Relaxed structures: Cmcm Pd3Te2(010) on I4/mmm Ba4As2O(001)

4 cells of Pd3Te2(010) on 5 of Ba4As2O(001), with [201] along [2-10]; the film is strained by +4.8% and +1.9% in the plane and −3.8% along its normal. The learned potential PET-MAD placed the film on the substrate, for up to three pairs of terminations. DFT then relaxed up to 6 Å on each side of the interface, with the rest of the substrate held and the rest of the film rigid, and the same atoms of each slab alone.

The interface (30 As, 60 Ba, 15 O, 48 Pd and 32 Te atoms), relaxed in r2SCAN+rVV10:
185
Lattice="5.1361 10.2722 0 -10.2722 5.1361 0 0 0 50.4" pbc="T T F"
Ba 0.001 0.014 7.302
Ba -5.135 5.15 7.302
Ba 0.001 5.15 7.302
Ba -5.135 10.286 7.302
Ba 0.001 10.286 7.302
As -2.571 2.566 8.034
As -7.707 7.702 8.034
As -2.571 7.702 8.034
As 2.565 7.702 8.034
As -2.571 12.838 8.034
O 0.003 0.004 9.866
O -5.133 5.14 9.866
O 0.003 5.14 9.866
O -5.133 10.276 9.866
O 0.003 10.276 9.866
Ba -5.139 2.574 10.281
Ba -0.003 2.574 10.281
Ba -7.707 5.139 10.277
Ba -2.571 5.139 10.277
Ba 2.565 5.139 10.277
Ba -5.139 7.71 10.281
Ba -0.003 7.71 10.281
Ba -2.571 10.275 10.277
Ba 2.565 10.275 10.277
Ba -5.139 12.846 10.281
As -2.568 2.568 12.771
As -7.704 7.704 12.771
As -2.568 7.704 12.771
As 2.568 7.704 12.771
As -2.568 12.84 12.771
Ba 0 0 13.45
Ba -5.136 5.136 13.45
Ba 0 5.136 13.45
Ba -5.136 10.272 13.45
Ba 0 10.272 13.45
Ba -2.568 2.568 16.032
Ba -7.704 7.704 16.032
Ba -2.568 7.704 16.032
Ba 2.568 7.704 16.032
Ba -2.568 12.84 16.032
As 0 0 16.71
As -5.136 5.136 16.71
As 0 5.136 16.71
As -5.136 10.272 16.71
As 0 10.272 16.71
Ba -5.136 2.568 19.051
O -2.568 2.568 19.051
Ba 0 2.568 19.051
Ba -7.704 5.136 19.051
Ba -2.568 5.136 19.051
Ba 2.568 5.136 19.051
O -7.704 7.704 19.051
Ba -5.136 7.704 19.051
O -2.568 7.704 19.051
Ba 0 7.704 19.051
O 2.568 7.704 19.051
Ba -2.568 10.272 19.051
Ba 2.568 10.272 19.051
Ba -5.136 12.84 19.051
O -2.568 12.84 19.051
As 0 0 21.392
As -5.136 5.136 21.392
As 0 5.136 21.392
As -5.136 10.272 21.392
As 0 10.272 21.392
Ba -2.568 2.568 22.071
Ba -7.704 7.704 22.071
Ba -2.568 7.704 22.071
Ba 2.568 7.704 22.071
Ba -2.568 12.84 22.071
Ba 0 0 24.653
Ba -5.136 5.136 24.653
Ba 0 5.136 24.653
Ba -5.136 10.272 24.653
Ba 0 10.272 24.653
As -2.568 2.568 25.331
As -7.704 7.704 25.331
As -2.568 7.704 25.331
As 2.568 7.704 25.331
As -2.568 12.84 25.331
O -0.004 5.116 27.32
O -0.018 10.253 27.348
O 0.007 0.035 27.362
O -5.149 5.148 27.372
O -5.153 10.272 27.477
Ba -5.119 12.86 27.504
Ba -2.57 5.155 27.567
Ba -2.57 10.23 27.585
Ba 2.556 10.283 27.615
Ba -0.025 12.835 27.572
Ba 2.548 5.135 27.675
Ba -7.702 5.15 27.661
Ba 0.016 7.686 27.697
Ba 0.016 2.575 27.75
Ba -5.137 7.702 27.783
As -2.666 2.576 29.833
As 2.732 7.767 29.795
As -2.529 7.699 29.936
As -2.552 12.861 29.948
As -7.65 7.647 30.167
Ba -5.067 10.558 30.752
Ba -5.008 5.041 30.889
Ba -0.334 10.274 30.924
Ba -5.207 15.128 30.965
Ba -0.383 5.128 31.161
Pd 2.145 6.938 31.977
Pd -3.053 2.36 32.193
Pd -6.203 8.019 32.3
Pd -8.98 7.7 32.363
Pd -2.627 13.394 32.368
Te -3.037 9.35 33.278
Te -7.199 5.757 33.431
Te -2.741 5.547 33.513
Te -7.827 9.875 33.458
Te -0.244 12.594 33.541
Te -5.096 12.758 33.522
Te -0.934 1.728 33.585
Te 1.369 8.889 33.562
Pd -4.487 7.408 34.405
Pd -5.364 10.149 34.425
Pd 0.889 6.527 34.481
Pd -5.089 4.741 34.627
Pd -0.704 10.198 34.592
Pd -1.639 7.595 34.729
Pd -2.959 11.748 34.695
Pd -2.805 3.16 34.813
Pd 0.21 3.774 34.776
Pd 3.622 9.514 34.77
Pd -3.839 14.733 34.769
Pd -6.974 6.123 36.132
Pd -7.813 10.013 36.237
Pd 1.12 8.742 36.282
Pd -0.216 12.484 36.272
Te -5.517 8.533 36.643
Te -0.384 6.039 36.684
Te 2.328 11.225 36.655
Te 0.974 2.094 36.808
Te 3.619 7.462 36.781
Te -2.767 13.476 36.831
Te -1.721 9.658 36.934
Te -3.929 4.624 36.971
Pd -3.035 7.256 37.125
Pd -4.209 11.042 37.095
Pd -1.419 3.514 37.151
Pd 4.924 9.908 37.156
Pd -3.954 2.522 38.763
Pd 0.927 4.122 38.762
Pd -8.061 5.406 38.762
Pd -5.238 6.374 38.763
Pd -0.357 7.974 38.762
Pd 2.466 8.942 38.763
Pd -6.522 10.226 38.763
Pd -1.641 11.826 38.762
Te -1.514 3.328 39.764
Te -6.005 3.962 39.829
Te 1.699 6.53 39.829
Te -2.798 7.18 39.764
Te -7.289 7.814 39.829
Te 0.415 10.382 39.829
Te -4.082 11.032 39.764
Te -5.366 14.884 39.764
Pd 0.595 1.894 40.878
Pd -3.612 4.769 40.876
Pd -0.689 5.746 40.878
Pd -4.896 8.621 40.876
Pd -1.973 9.598 40.878
Pd 2.809 11.189 40.876
Pd -6.18 12.473 40.876
Pd -3.258 13.45 40.878
Pd -5.999 3.953 42.429
Pd 1.705 6.521 42.429
Pd -7.283 7.805 42.429
Pd 0.421 10.373 42.429
Te -3.407 2.688 42.862
Te 0.377 3.953 42.868
Te -8.611 5.237 42.868
Te -4.691 6.54 42.862
Te -0.907 7.805 42.868
Te 3.013 9.108 42.862
Te -5.975 10.392 42.862
Te -2.191 11.657 42.868
Pd -0.866 1.39 43.112
Pd -2.15 5.242 43.112
Pd -3.434 9.094 43.112
Pd -4.718 12.946 43.112

The strained slab of Cmcm Pd3Te2(010) alone (48 Pd and 32 Te atoms), relaxed in r2SCAN+rVV10:
80
Lattice="5.1361 10.2722 0 -10.2722 5.1361 0 0 0 24" pbc="T T F"
Te 0.286 11.65 7.035
Te 1.187 7.83 7.09
Te -2.867 8.062 7.078
Te 4.553 10.502 7.191
Te -2.098 4.359 7.329
Te -4.278 11.776 7.346
Te -7.911 9.134 7.616
Te -6.449 5.294 7.74
Pd -0.972 6.633 8.241
Pd -0.719 9.387 8.163
Pd 1.987 10.018 8.182
Pd 3.89 8.061 8.252
Pd -3.66 14.203 8.302
Pd -1.92 12 8.425
Pd -4.527 3.485 8.484
Pd -8.716 6.7 8.457
Pd -3.674 6.109 8.584
Pd -5.85 7.729 8.605
Pd -2.125 2.162 8.726
Pd 0.033 3.874 8.946
Pd -5.917 10.507 8.925
Pd 1.666 6.19 9.037
Pd -3.364 9.507 9.149
Pd 4.535 10.393 9.808
Pd -6.675 5.627 10.412
Pd -7.768 9.004 10.419
Pd 1.097 8.491 10.461
Pd -0.16 12.133 10.564
Te -2.503 13.402 10.648
Te 3.496 7.092 10.839
Te -3.988 4.648 10.92
Te -0.366 5.798 10.867
Te -1.367 9.637 10.869
Te 2.211 10.976 10.911
Te -5.145 8.551 11.017
Te 0.887 1.897 11.066
Pd -2.748 7.177 11.174
Pd -1.507 3.227 11.28
Pd -4.177 11.059 11.288
Pd -4.857 13.78 11.657
Pd -3.966 2.521 12.902
Pd 0.915 4.121 12.901
Pd -8.074 5.405 12.901
Pd -5.25 6.373 12.902
Pd -0.37 7.973 12.901
Pd 2.454 8.941 12.902
Pd -6.534 10.225 12.902
Pd -1.654 11.825 12.901
Te -1.526 3.327 13.903
Te -2.81 7.179 13.903
Te -4.094 11.031 13.903
Te -5.378 14.883 13.903
Te -6.017 3.961 13.969
Te 1.687 6.529 13.969
Te -7.301 7.813 13.969
Te 0.403 10.381 13.969
Pd 0.582 1.893 15.018
Pd -3.624 4.768 15.015
Pd -0.702 5.745 15.018
Pd -4.908 8.62 15.015
Pd -1.986 9.597 15.018
Pd 2.796 11.188 15.015
Pd -6.192 12.472 15.015
Pd -3.27 13.449 15.018
Pd -6.011 3.952 16.569
Pd 1.693 6.52 16.569
Pd -7.295 7.804 16.569
Pd 0.409 10.372 16.569
Te -3.419 2.687 17.001
Te 0.365 3.952 17.008
Te -8.623 5.236 17.008
Te -4.703 6.539 17.001
Te -0.919 7.804 17.008
Te 3.001 9.107 17.001
Te -5.987 10.391 17.001
Te -2.203 11.656 17.008
Pd -0.878 1.389 17.252
Pd -2.162 5.241 17.252
Pd -3.446 9.093 17.252
Pd -4.73 12.945 17.252

The interface (30 As, 60 Ba, 15 O, 48 Pd and 32 Te atoms), relaxed in r2SCAN+rVV10:
185
Lattice="5.1361 10.2722 0 -10.2722 5.1361 0 0 0 50.4" pbc="T T F"
Ba 0.001 0.014 7.059
Ba -5.135 5.15 7.059
Ba 0.001 5.15 7.059
Ba -5.135 10.286 7.059
Ba 0.001 10.286 7.059
As -2.571 2.566 7.791
As -7.707 7.702 7.791
As -2.571 7.702 7.791
As 2.565 7.702 7.791
As -2.571 12.838 7.791
O 0.003 0.004 9.623
O -5.133 5.14 9.623
O 0.003 5.14 9.623
O -5.133 10.276 9.623
O 0.003 10.276 9.623
Ba -5.139 2.574 10.038
Ba -0.003 2.574 10.038
Ba -7.707 5.139 10.035
Ba -2.571 5.139 10.035
Ba 2.565 5.139 10.035
Ba -5.139 7.71 10.038
Ba -0.003 7.71 10.038
Ba -2.571 10.275 10.035
Ba 2.565 10.275 10.035
Ba -5.139 12.846 10.038
As -2.568 2.568 12.529
As -7.704 7.704 12.529
As -2.568 7.704 12.529
As 2.568 7.704 12.529
As -2.568 12.84 12.529
Ba 0 0 13.207
Ba -5.136 5.136 13.207
Ba 0 5.136 13.207
Ba -5.136 10.272 13.207
Ba 0 10.272 13.207
Ba -2.568 2.568 15.789
Ba -7.704 7.704 15.789
Ba -2.568 7.704 15.789
Ba 2.568 7.704 15.789
Ba -2.568 12.84 15.789
As 0 0 16.467
As -5.136 5.136 16.467
As 0 5.136 16.467
As -5.136 10.272 16.467
As 0 10.272 16.467
Ba -5.136 2.568 18.809
O -2.568 2.568 18.809
Ba 0 2.568 18.809
Ba -7.704 5.136 18.809
Ba -2.568 5.136 18.809
Ba 2.568 5.136 18.809
O -7.704 7.704 18.809
Ba -5.136 7.704 18.809
O -2.568 7.704 18.809
Ba 0 7.704 18.809
O 2.568 7.704 18.809
Ba -2.568 10.272 18.809
Ba 2.568 10.272 18.809
Ba -5.136 12.84 18.809
O -2.568 12.84 18.809
As 0 0 21.15
As -5.136 5.136 21.15
As 0 5.136 21.15
As -5.136 10.272 21.15
As 0 10.272 21.15
Ba -2.568 2.568 21.828
Ba -7.704 7.704 21.828
Ba -2.568 7.704 21.828
Ba 2.568 7.704 21.828
Ba -2.568 12.84 21.828
Ba 0 0 24.41
Ba -5.136 5.136 24.41
Ba 0 5.136 24.41
Ba -5.136 10.272 24.41
Ba 0 10.272 24.41
As -2.568 2.568 25.088
As -7.704 7.704 25.088
As -2.568 7.704 25.088
As 2.568 7.704 25.088
As -2.568 12.84 25.088
O -0.005 5.126 27.049
O -5.126 10.266 26.986
O -0.016 10.271 26.987
O 5.12 10.273 27.146
O -5.09 5.14 27.229
Ba -7.717 5.182 27.291
Ba 2.541 10.224 27.301
Ba -2.555 10.296 27.337
Ba -0.004 2.588 27.448
Ba 0.025 7.686 27.359
Ba -7.676 10.256 27.404
Ba -5.156 12.81 27.432
Ba -0.045 12.83 27.428
Ba -5.138 7.739 27.496
Ba -2.545 5.169 27.628
As -7.768 7.624 29.691
As 2.616 7.766 29.667
As -2.452 7.989 29.677
As -2.766 2.255 29.75
As -2.67 12.978 29.783
Ba 5.01 10.162 30.54
Ba -5.752 5.194 30.707
Ba 0.312 9.781 30.976
Ba 1.168 5.212 31.085
Ba -4.229 10.371 31.201
Pd -2.815 7.005 31.819
Pd -2.569 13.258 32.245
Te -2.915 2.589 32.365
Pd -1.856 4.847 33.261
Pd -0.923 1.076 33.405
Te -8.55 5.121 33.522
Te -0.784 7.3 33.546
Te 2.915 8.993 33.594
Te -1.6 11.261 33.645
Te 0.39 3.333 33.716
Te -4.49 6.073 33.681
Te -6.425 10.015 33.693
Pd -5.154 3.308 33.889
Pd -7.185 7.428 33.953
Pd 1.054 10.97 34.042
Pd 1.743 6.633 34.15
Pd -3.161 13.118 35.127
Pd -4.715 8.199 35.442
Pd -1.976 9.088 35.364
Pd -5.949 12.168 35.368
Pd -0.421 5.254 35.593
Pd 0.697 1.484 35.712
Pd -3.366 4.492 35.681
Pd 3.076 10.699 35.908
Te -5.868 3.546 36.447
Te 0.502 10.023 36.503
Te -3.92 10.64 36.55
Te -7.089 7.399 36.608
Te -5.099 14.391 36.647
Te -1.432 2.919 36.681
Te 1.903 6.149 36.711
Te -2.599 6.83 36.667
Pd -3.869 2.117 37.6
Pd 1.091 3.726 37.649
Pd -7.849 5.02 37.637
Pd -5.079 5.925 37.659
Pd -0.148 7.581 37.654
Pd 2.636 8.51 37.704
Pd -6.338 9.744 37.687
Pd -1.496 11.477 37.651
Pd -1.336 2.912 39.25
Pd -2.62 6.764 39.25
Pd -3.904 10.616 39.25
Pd -5.188 14.468 39.25
Te -3.875 4.196 39.672
Te -0.078 5.48 39.672
Te -9.066 6.764 39.672
Te -5.159 8.048 39.672
Te -1.362 9.332 39.672
Te 2.546 10.616 39.672
Te -6.443 11.9 39.672
Te -2.646 13.184 39.672
Pd -6.477 5.483 40.064
Pd 1.228 8.051 40.064
Pd -7.761 9.335 40.064
Pd -0.057 11.903 40.064
Pd -2.716 2.452 41.625
Pd 0.029 3.368 41.627
Pd -8.96 4.652 41.627
Pd -4 6.304 41.625
Pd -1.255 7.22 41.627
Pd 3.704 8.872 41.625
Pd -5.284 10.156 41.625
Pd -2.54 11.072 41.627
Te -6.474 5.48 42.706
Te 1.23 8.048 42.706
Te -7.758 9.332 42.706
Te -0.054 11.9 42.706
Te -0.695 0.987 42.919
Te -1.979 4.839 42.919
Te -3.263 8.691 42.919
Te -4.546 12.543 42.919
Pd -4.445 4.016 43.321
Pd 0.488 5.66 43.32
Pd 3.259 6.584 43.321
Pd -8.501 6.944 43.32
Pd -5.729 7.868 43.321
Pd -0.797 9.512 43.32
Pd 1.975 10.436 43.321
Pd -2.081 13.364 43.32

The strained slab of Cmcm Pd3Te2(010) alone (48 Pd and 32 Te atoms), relaxed in r2SCAN+rVV10:
80
Lattice="5.1361 10.2722 0 -10.2722 5.1361 0 0 0 25.6" pbc="T T F"
Te -3.252 2.225 7.384
Te -5.285 5.642 7.803
Te 0.55 4.148 7.931
Te -9.244 5.916 8.176
Te -6.605 10.359 8.216
Pd -2.825 4.672 8.322
Te -1.314 7.135 8.419
Te 2.674 8.847 8.664
Te -1.801 11.352 8.675
Pd -7.616 7.909 8.805
Pd -1.107 2.333 8.909
Pd -5.227 3.206 8.85
Pd 1.359 6.53 8.882
Pd 0.798 10.805 9.091
Pd -3.886 6.959 9.517
Pd -7.095 5.218 9.695
Pd -0.698 5.139 10.206
Pd -5.445 9.13 10.178
Pd -2.045 9.097 10.252
Pd -6.281 12.11 10.324
Pd -3.119 12.924 10.474
Pd -9.442 6.476 10.748
Pd 3.049 10.605 10.685
Pd -3.308 4.422 10.993
Te -5.768 3.641 11.475
Te 1.673 6.116 11.533
Te -7.02 7.517 11.521
Te -1.277 2.829 11.599
Te 0.466 10.051 11.565
Te -3.83 10.641 11.556
Te -5.122 14.316 11.599
Te -2.423 6.814 11.675
Pd 1.144 3.659 12.617
Pd -7.83 4.982 12.596
Pd 2.772 8.388 12.635
Pd -3.678 2.015 12.658
Pd -5.048 6.027 12.651
Pd -0.069 7.705 12.699
Pd -6.428 10.131 12.651
Pd -1.443 11.619 12.678
Pd -1.319 2.949 14.233
Pd -2.603 6.801 14.233
Pd -3.887 10.653 14.233
Pd -5.171 14.505 14.233
Te -3.858 4.233 14.656
Te -0.061 5.517 14.655
Te -9.049 6.801 14.655
Te -5.142 8.085 14.656
Te -1.345 9.369 14.655
Te 2.562 10.653 14.656
Te -6.426 11.937 14.656
Te -2.629 13.221 14.655
Pd -6.46 5.519 15.048
Pd 1.244 8.087 15.048
Pd -7.744 9.371 15.048
Pd -0.04 11.939 15.048
Pd -2.699 2.488 16.608
Pd 0.045 3.405 16.611
Pd -8.943 4.689 16.611
Pd -3.983 6.34 16.608
Pd -1.239 7.257 16.611
Pd 3.721 8.909 16.608
Pd -5.267 10.193 16.608
Pd -2.523 11.109 16.611
Te -6.457 5.517 17.689
Te 1.247 8.085 17.689
Te -7.741 9.369 17.689
Te -0.037 11.937 17.689
Te -0.678 1.023 17.903
Te -1.962 4.875 17.903
Te -3.246 8.727 17.903
Te -4.53 12.579 17.903
Pd -4.428 4.053 18.304
Pd 0.504 5.697 18.303
Pd 3.276 6.621 18.304
Pd -8.484 6.981 18.303
Pd -5.713 7.905 18.304
Pd -0.78 9.549 18.303
Pd 1.992 10.473 18.304
Pd -2.064 13.401 18.303

The interface (30 As, 60 Ba, 15 O, 48 Pd and 32 Te atoms), relaxed in r2SCAN+rVV10:
185
Lattice="5.1361 10.2722 0 -10.2722 5.1361 0 0 0 50.4" pbc="T T F"
Ba 0.001 0.014 6.553
Ba -5.135 5.15 6.553
Ba 0.001 5.15 6.553
Ba -5.135 10.286 6.553
Ba 0.001 10.286 6.553
As -2.571 2.566 7.286
As -7.707 7.702 7.286
As -2.571 7.702 7.286
As 2.565 7.702 7.286
As -2.571 12.838 7.286
O 0.003 0.004 9.117
O -5.133 5.14 9.117
O 0.003 5.14 9.117
O -5.133 10.276 9.117
O 0.003 10.276 9.117
Ba -5.139 2.574 9.533
Ba -0.003 2.574 9.533
Ba -7.707 5.139 9.529
Ba -2.571 5.139 9.529
Ba 2.565 5.139 9.529
Ba -5.139 7.71 9.533
Ba -0.003 7.71 9.533
Ba -2.571 10.275 9.529
Ba 2.565 10.275 9.529
Ba -5.139 12.846 9.533
As -2.568 2.568 12.023
As -7.704 7.704 12.023
As -2.568 7.704 12.023
As 2.568 7.704 12.023
As -2.568 12.84 12.023
Ba 0 0 12.701
Ba -5.136 5.136 12.701
Ba 0 5.136 12.701
Ba -5.136 10.272 12.701
Ba 0 10.272 12.701
Ba -2.568 2.568 15.283
Ba -7.704 7.704 15.283
Ba -2.568 7.704 15.283
Ba 2.568 7.704 15.283
Ba -2.568 12.84 15.283
As 0 0 15.962
As -5.136 5.136 15.962
As 0 5.136 15.962
As -5.136 10.272 15.962
As 0 10.272 15.962
Ba -5.136 2.568 18.303
O -2.568 2.568 18.303
Ba 0 2.568 18.303
Ba -7.704 5.136 18.303
Ba -2.568 5.136 18.303
Ba 2.568 5.136 18.303
O -7.704 7.704 18.303
Ba -5.136 7.704 18.303
O -2.568 7.704 18.303
Ba 0 7.704 18.303
O 2.568 7.704 18.303
Ba -2.568 10.272 18.303
Ba 2.568 10.272 18.303
Ba -5.136 12.84 18.303
O -2.568 12.84 18.303
As 0 0 20.644
As -5.136 5.136 20.644
As 0 5.136 20.644
As -5.136 10.272 20.644
As 0 10.272 20.644
Ba -2.568 2.568 21.323
Ba -7.704 7.704 21.323
Ba -2.568 7.704 21.323
Ba 2.568 7.704 21.323
Ba -2.568 12.84 21.323
Ba 0 0 23.904
Ba -5.136 5.136 23.904
Ba 0 5.136 23.904
Ba -5.136 10.272 23.904
Ba 0 10.272 23.904
As -2.568 2.568 24.583
As -7.704 7.704 24.583
As -2.568 7.704 24.583
As 2.568 7.704 24.583
As -2.568 12.84 24.583
O -0.036 0.02 26.447
O 0.05 5.147 26.434
O 0.008 10.24 26.477
O -5.137 10.329 26.527
Ba -7.749 5.06 26.765
Ba -5.096 7.771 26.816
Ba 0.012 2.582 26.939
O -5.102 5.128 26.901
Ba 2.554 5.124 26.944
Ba -2.481 5.169 26.86
Ba -2.546 10.243 26.924
Ba 2.568 10.349 26.907
Ba -5.202 12.868 26.919
Ba -0.048 7.704 26.997
Ba 0.051 12.777 27.016
As -7.7 7.381 28.996
As -2.692 12.8 29.108
As -2.337 2.681 29.216
As 2.41 7.971 29.175
As -2.607 7.805 29.361
Ba -5.082 5.42 29.673
Te 1.923 5.547 30.287
Pd -4.228 2.555 30.7
Ba -4.55 10.357 30.74
Ba 0.168 1.229 31.177
Ba 0.184 9.655 31.151
Ba -1.413 5.362 31.334
Te -6.823 7.594 31.454
Te -1.64 13.041 31.49
Te 3.619 8.546 31.575
Pd 1.967 6.748 32.631
Pd -4.604 4.443 32.716
Pd 1.824 4.004 32.801
Pd -7.216 5.262 32.764
Te -2.9 2.56 33.101
Pd -2.326 11.381 33.492
Te -3.631 6.738 33.77
Te -4.906 10.683 34.082
Pd -0.452 2.721 34.244
Pd -6.167 13.033 34.168
Pd -9.597 4.957 34.286
Te 0.351 5.503 34.463
Te -8.16 7.168 34.603
Te -0.428 9.777 34.624
Te 3.292 10.387 34.77
Te -2.23 13.785 34.78
Pd -2.55 4.563 34.876
Pd -5.623 8.188 34.901
Pd 1.506 7.979 35.049
Pd -2.904 9.013 34.987
Pd 0.283 12.47 34.992
Pd -5.488 5.336 35.138
Pd -7.331 10.56 35.2
Pd -3.426 6.598 36.638
Pd -1.914 11.299 36.555
Pd -2.158 2.56 36.687
Pd 0.643 3.634 36.706
Pd -0.734 7.527 36.681
Pd 4.306 9.06 36.772
Pd -4.789 10.384 36.753
Pd -8.349 4.937 36.866
Te -5.91 5.729 37.634
Te 1.794 8.296 37.634
Te -7.194 9.581 37.634
Te 0.51 12.149 37.634
Te -0.13 1.229 37.753
Te -1.414 5.081 37.753
Te -2.698 8.933 37.753
Te -3.982 12.785 37.753
Pd -3.86 4.274 38.722
Pd 1.028 5.899 38.718
Pd -7.96 7.183 38.718
Pd -5.144 8.126 38.722
Pd -0.256 9.751 38.718
Pd 2.56 10.694 38.722
Pd -6.428 11.979 38.722
Pd -1.54 13.603 38.718
Pd -0.128 1.238 40.274
Pd -1.412 5.09 40.274
Pd -2.696 8.942 40.274
Pd -3.98 12.794 40.274
Te -2.832 2.476 40.932
Te 1.281 3.839 40.929
Te -7.707 5.123 40.929
Te -4.116 6.328 40.932
Te -0.003 7.691 40.929
Te 3.589 8.896 40.932
Te -5.4 10.18 40.932
Te -1.287 11.543 40.929
Pd -5.271 3.8 41.166
Pd 2.433 6.367 41.166
Pd -6.555 7.652 41.166
Pd 1.149 10.22 41.166
Pd -1.455 0.791 42.579
Pd -2.739 4.643 42.579
Pd -0.08 5.524 42.582
Pd -9.068 6.808 42.582
Pd -4.023 8.495 42.579
Pd -1.364 9.376 42.582
Pd -5.307 12.347 42.579
Pd -2.648 13.228 42.582
Te -0.771 3.157 43.815
Te -2.055 7.009 43.815
Te -3.339 10.861 43.815
Te -4.623 14.713 43.815

The strained slab of Cmcm Pd3Te2(010) alone (48 Pd and 32 Te atoms), relaxed in r2SCAN+rVV10:
80
Lattice="5.1361 10.2722 0 -10.2722 5.1361 0 0 0 25.92" pbc="T T F"
Te -6.087 6.313 6.608
Te -6.135 9.863 6.851
Te -3.05 13.021 7.38
Pd -7.53 8.027 8.005
Pd -0.511 12.91 8.124
Pd -4.508 5.077 8.178
Te -2.978 2.894 8.312
Pd -7.516 5.076 8.385
Pd -4.833 7.819 8.522
Pd 2.585 5.685 8.677
Te 3.615 8.171 8.797
Pd -2.364 11.245 9.218
Te -2.7 6.465 9.414
Te -4.695 10.189 9.628
Pd -0.688 2.884 9.848
Te -0.302 9.559 9.816
Pd -4.122 13.636 9.798
Te 0.447 5.366 10.12
Te -8.476 6.859 10.161
Te 3.311 10.808 10.386
Pd 1.614 7.836 10.496
Pd 0.843 11.89 10.468
Te -1.499 13.537 10.499
Pd -3.393 4.213 10.581
Pd -5.81 5.979 10.573
Pd -2.711 8.791 10.566
Pd -6.864 8.95 10.617
Pd -6.221 11.85 10.988
Pd -0.642 7.322 11.998
Pd 0.828 3.579 12.131
Pd -8.216 4.872 12.134
Pd -1.691 11.205 12.065
Pd -3.34 6.459 12.164
Pd 4.48 9.08 12.194
Pd -2.013 2.595 12.329
Pd -4.532 10.265 12.379
Te -5.724 5.642 13.144
Te 1.98 8.21 13.144
Te -7.008 9.494 13.144
Te 0.696 12.062 13.144
Te 0.056 1.142 13.262
Te -1.228 4.994 13.262
Te -2.512 8.846 13.262
Te -3.796 12.698 13.262
Pd -6.49 3.244 14.227
Pd -3.674 4.187 14.231
Pd 1.214 5.812 14.227
Pd -7.774 7.096 14.227
Pd -4.958 8.04 14.231
Pd -0.07 9.664 14.227
Pd 2.747 10.607 14.231
Pd -6.242 11.892 14.231
Pd 0.059 1.151 15.783
Pd -1.226 5.003 15.783
Pd -2.509 8.855 15.783
Pd -3.794 12.707 15.783
Te -2.645 2.389 16.441
Te 1.467 3.752 16.438
Te -7.521 5.036 16.438
Te -3.929 6.241 16.441
Te 0.183 7.604 16.438
Te 3.775 8.809 16.441
Te -5.213 10.093 16.441
Te -1.101 11.456 16.438
Pd -5.085 3.713 16.676
Pd 2.619 6.281 16.676
Pd -6.369 7.565 16.676
Pd 1.335 10.133 16.676
Pd -1.269 0.704 18.088
Pd -2.553 4.556 18.088
Pd 0.107 5.437 18.091
Pd -8.882 6.721 18.091
Pd -3.837 8.408 18.088
Pd -1.177 9.289 18.091
Pd -5.121 12.26 18.088
Pd -2.461 13.141 18.091
Te -0.585 3.07 19.324
Te -1.869 6.922 19.324
Te -3.153 10.774 19.324
Te -4.437 14.626 19.324
